Relaxed surfaces of Li2BiTaO6 (R-3)

Miller indices refer to the conventional cell with roughly a = 5.3 Å, c = 28.8 Å. A slab's termination, or an adsorbate's site, needn't be the most stable one. Unless it was free, the lattice is the bulk crystal's, which may come from another functional.

A (0001) slab (4 Bi, 8 Li, 24 O and 4 Ta atoms), relaxed in r2SCAN+rVV10 with the first 20 atoms held:
40
Lattice="5.3091 0 0 -2.6546 4.5979 0 0 0 33.0651" pbc="T T F"
Li 2.655 1.533 12.154
O 0.786 1.387 12.974
O -1.846 3.224 12.974
O 1.06 4.585 12.974
Bi 0 3.065 13.874
Bi 0 0 14.425
O -0.786 1.678 15.325
O 1.594 3.078 15.325
O -0.808 4.439 15.325
Li 2.655 1.533 16.144
Li 0 3.065 16.921
O 3.602 0.23 17.791
O 1.053 1.364 17.791
O 3.309 3.004 17.791
Ta 0 0 18.644
Ta 2.655 1.533 19.126
O 1.601 0.169 19.978
O 4.362 1.302 19.978
O 2 3.126 19.978
Li 0 3.065 20.848
Li 0 0 7.949
O 0.935 1.682 8.35
O -1.666 2.947 8.35
O 0.731 4.567 8.35
Ta 2.655 1.533 9.19
Ta 0 3.065 9.602
O 1.999 0.045 10.496
O 4.271 1.709 10.496
O 1.694 2.844 10.496
Li 0 0 11.394
Li 0 0 21.628
O 0.859 1.674 22.486
O -1.634 3.016 22.486
O 0.775 4.505 22.486
Bi 2.655 1.533 23.519
Bi 0 3.065 23.84
O 1.851 0.075 24.84
O 4.318 1.565 24.84
O 1.794 2.957 24.84
Li 0 0 25.266

A (01-18) slab (8 Bi, 16 Li, 48 O and 8 Ta atoms), relaxed in r2SCAN+rVV10 with the first 36 atoms held:
80
Lattice="5.3091 0 0 0 15.4931 0 0 0 26.1137" pbc="T T F"
O 1.869 2.711 11.087
O 3.602 6.711 11.114
O 2 10.34 11.074
O 3.463 14.351 11.093
Bi 2.655 0.832 11.401
Ta 2.655 8.558 11.374
Li 2.655 4.784 11.503
Li 2.655 12.512 11.478
Li 0 3.096 11.825
Li 0 10.824 11.8
Ta 0 7.05 11.929
Bi 0 14.776 11.902
O 4.501 1.257 12.21
O 0.654 5.268 12.229
O 4.362 8.897 12.189
O 0.786 12.897 12.215
O 1.601 8 12.882
O 1.594 0.18 13.042
O 3.715 11.789 13.072
O 3.708 3.969 13.232
O 0.947 3.072 13.924
O 4.655 6.702 13.885
O 0.808 10.712 13.903
O 4.523 14.565 13.898
Ta 0 4.919 14.185
Bi 0 12.687 14.212
Li 0 1.146 14.314
Li 0 8.873 14.289
Li 2.655 7.185 14.611
Li 2.655 14.951 14.636
Ta 2.655 3.411 14.74
Bi 2.655 11.137 14.713
O 3.309 1.629 15.039
O 1.707 5.258 15
O 3.44 9.259 15.026
O 1.846 13.111 15.021
O 3.76 3.668 7.442
O 3.772 11.182 7.726
O 0.894 2.708 8.133
O 4.659 6.473 8.234
O 0.929 10.274 8.304
O 4.678 13.83 8.41
Bi 5.285 4.618 8.522
Ta 5.195 12.111 8.732
Li 5.104 0.27 8.765
Li 5.222 8.248 8.821
Bi 2.686 3.008 9.069
Ta 2.583 10.62 9.089
Li 2.954 6.643 9.17
Li 2.841 14.13 9.21
O 1.862 4.993 9.336
O 1.733 12.465 9.343
O 3.393 1.055 9.381
O 3.285 8.834 9.419
O 4.283 3.888 10.199
O 4.253 11.606 10.235
O 1.059 15.391 10.258
O 1.036 7.627 10.429
O 4.273 4.342 15.685
O 1.057 0.363 15.879
O 1.027 8.082 15.915
O 4.25 12.071 15.855
O 2.025 3.136 16.694
O 1.917 10.914 16.733
O 3.447 6.977 16.778
O 3.576 14.997 16.771
Li 2.355 5.326 16.943
Li 2.469 13.332 16.903
Ta 2.726 1.349 17.024
Bi 2.623 8.962 17.045
Li 0.087 3.722 17.292
Li 0.205 11.7 17.349
Ta 0.114 15.352 17.382
Bi 0.024 7.351 17.591
O 0.631 13.633 17.704
O 4.38 1.696 17.81
O 0.65 5.496 17.88
O 4.415 9.261 17.98
O 1.537 0.787 18.388
O 1.549 8.301 18.672

A (0001) slab (6 Bi, 12 Li, 36 O and 6 Ta atoms), relaxed in r2SCAN+rVV10 with the first 22 atoms held:
60
Lattice="5.3091 0 0 -2.6546 4.5979 0 0 0 42.5364" pbc="T T F"
Li 2.655 1.533 16.144
Li 0 3.065 16.921
O 3.602 0.23 17.791
O 1.053 1.364 17.791
O 3.309 3.004 17.791
Ta 0 0 18.644
Ta 2.655 1.533 19.126
O 1.601 0.169 19.978
O 4.362 1.302 19.978
O 2 3.126 19.978
Li 0 3.065 20.848
Li 0 0 21.626
O 0.808 1.691 22.445
O -1.594 3.052 22.445
O 0.786 4.452 22.445
Bi 2.655 1.533 23.345
Bi 0 3.065 23.896
O 1.869 0.145 24.796
O 4.249 1.546 24.796
O 1.846 2.907 24.796
Li 0 0 25.615
Li 2.655 1.533 26.392
Li 0 0 7.956
O 0.936 1.682 8.36
O -1.666 2.947 8.36
O 0.73 4.567 8.36
Ta 2.655 1.533 9.201
Ta 0 3.065 9.611
O 2 0.044 10.507
O 4.271 1.71 10.507
O 1.693 2.844 10.507
Li 0 0 11.402
Li 2.655 1.533 12.172
O 0.786 1.385 12.982
O -1.848 3.225 12.982
O 1.062 4.586 12.982
Bi 0 3.065 13.873
Bi 0 0 14.434
O -0.784 1.68 15.326
O 1.592 3.079 15.326
O -0.807 4.437 15.326
O 0.656 1.47 27.26
O -1.709 3.295 27.26
O 1.054 4.431 27.26
Ta 0 3.065 28.097
Ta 0 0 28.608
O -0.668 1.596 29.437
O 1.607 3.221 29.437
O -0.939 4.379 29.437
Li 2.655 1.533 30.24
Li 0 3.065 31.098
O 3.52 0.137 31.933
O 1.014 1.481 31.933
O 3.43 2.979 31.933
Bi 0 0 32.979
Bi 2.655 1.533 33.274
O 1.669 0.036 34.288
O 4.443 1.427 34.288
O 1.852 3.135 34.288
Li 0 3.065 34.717
